Relaxed surfaces of TlCuI2 (I-4m2)

Miller indices refer to the conventional cell with roughly a = 4.2 Å, c = 14.0 Å. A slab's termination, or an adsorbate's site, needn't be the most stable one. Unless it was free, the lattice is the bulk crystal's, which may come from another functional.

A (001) slab (4 Cu, 8 I and 4 Tl atoms), relaxed in r2SCAN+rVV10:
16
Lattice="5.913 0 0 0 5.913 0 0 0 28.5518" pbc="T T F"
Tl 0 0 7.641
I 2.957 0 9.135
I 0 2.957 9.135
Cu 1.505 1.505 10.669
Cu 4.408 4.408 10.669
I 0 0 12.181
I 2.957 2.957 12.263
Tl 2.957 0 14.276
Tl 0 2.957 14.276
I 0 0 16.288
I 2.957 2.957 16.371
Cu 4.461 1.452 17.882
Cu 1.452 4.461 17.882
I 2.957 0 19.417
I 0 2.957 19.417
Tl 2.957 2.957 20.911

A (116) slab (7 Cu, 14 I and 7 Tl atoms), relaxed in r2SCAN+rVV10:
28
Lattice="5.913 0 0 0 11.3462 0 0 0 26.0296" pbc="T T F"
I 5.798 5.636 6.752
Tl 0.096 2.426 7.737
I 0.081 9.919 7.705
Cu 0.772 7.501 8.166
I 3.022 3.42 8.985
Cu 4.719 5.609 9.056
Tl 3.014 11.076 9.307
I 2.967 7.527 9.498
I 0.052 1.089 10.929
Cu 1.576 3.195 11.117
Tl 0.034 8.853 11.098
I 0.008 5.275 11.335
I 2.978 10.066 12.727
Cu 4.442 0.841 13.015
Tl 2.977 6.514 13.015
I 2.978 2.963 13.302
I 0.008 7.754 14.695
Tl 0.034 4.176 14.931
Cu 1.576 9.834 14.912
I 0.052 0.594 15.1
I 2.967 5.502 16.532
Tl 3.014 1.953 16.723
Cu 4.719 7.42 16.973
I 3.022 9.608 17.045
Cu 0.772 5.528 17.864
I 0.081 3.11 18.325
Tl 0.096 10.603 18.293
I 5.798 7.393 19.278

A (102) slab (7 Cu, 14 I and 7 Tl atoms), relaxed in r2SCAN+rVV10 with the first 10 atoms held:
28
Lattice="4.1811 0 0 0 16.4378 0 0 0 26.7678" pbc="T T F"
Tl 2.091 2.901 11.584
Cu 2.091 15.23 11.584
I 0 0.119 12.369
I 2.091 12.839 12.599
Cu 0 5.947 13.384
Tl 0 10.057 13.384
I 2.091 7.275 14.168
I 0 3.556 14.399
Tl 2.091 0.774 15.184
Cu 2.091 13.103 15.184
I 0 7.915 7.061
Tl 2.091 5.598 7.952
I 0 2.216 8.587
Cu 2.091 0.855 8.942
I 2.091 14.789 8.99
Cu 0 8.02 9.605
Tl 0 12.226 9.864
I 2.091 9.369 10.494
I 0 5.708 10.822
I 0 14.399 15.939
I 2.091 10.681 16.233
Tl 0 7.51 16.928
Cu 0 3.871 16.994
I 0 1.435 17.969
I 2.091 5.075 17.97
Cu 2.091 11.947 18.398
Tl 2.091 15.208 18.655
I 0 12.426 19.725

A (116) slab (10 Cu, 20 I and 10 Tl atoms), relaxed in r2SCAN+rVV10 with the first 16 atoms held:
40
Lattice="5.913 0 0 0 11.3462 0 0 0 31.561" pbc="T T F"
I 2.957 10.07 12.731
Cu 4.435 0.841 13.015
Tl 2.957 6.514 13.015
I 2.957 2.958 13.298
I 0 7.759 14.575
Tl 0 4.203 14.859
Cu 1.478 9.876 14.859
I 0 0.647 15.142
I 2.957 5.448 16.419
Tl 2.957 1.892 16.702
Cu 4.435 7.565 16.702
I 2.957 9.682 16.986
I 0 3.137 18.263
Cu 1.478 5.254 18.546
Tl 0 10.927 18.546
I 0 7.371 18.83
I 5.79 5.632 6.74
Tl 0.088 2.421 7.731
I 0.073 9.916 7.687
Cu 0.762 7.498 8.153
I 3.013 3.416 8.972
Cu 4.705 5.606 9.041
Tl 3.005 11.072 9.302
I 2.954 7.522 9.49
I 0.041 1.084 10.932
Cu 1.574 3.187 11.109
Tl 0.023 8.85 11.085
I 5.912 5.26 11.313
I 2.956 0.835 20.248
Cu 4.53 2.908 20.452
Tl 2.98 8.592 20.476
I 2.998 5.012 20.629
I 5.91 9.919 22.071
Tl 0.049 6.37 22.259
Cu 1.749 0.489 22.52
I 0.057 2.68 22.589
Cu 3.719 9.944 23.408
Tl 3.045 3.674 23.83
I 3.03 7.525 23.874
I 2.833 0.464 24.821
